Relaxed crystal structures

Ta2MoFe (Fm-3m), relaxed in r2SCAN:
{"group": "Fm-3m", "cell": {"a": 6.275}, "sites": [["Ta", "8c", 0.25, 0.25, 0.25], ["Fe", "4a", 0, 0, 0], ["Mo", "4b", 0.5, 0.5, 0.5]]}

Ta3NbTc4 (Im-3m), relaxed in r2SCAN:
{"group": "Im-3m", "cell": {"a": 6.345}, "sites": [["Nb", "2a", 0, 0, 0], ["Ta", "6b", 0, 0.5, 0.5], ["Tc", "8c", 0.25, 0.25, 0.25]]}
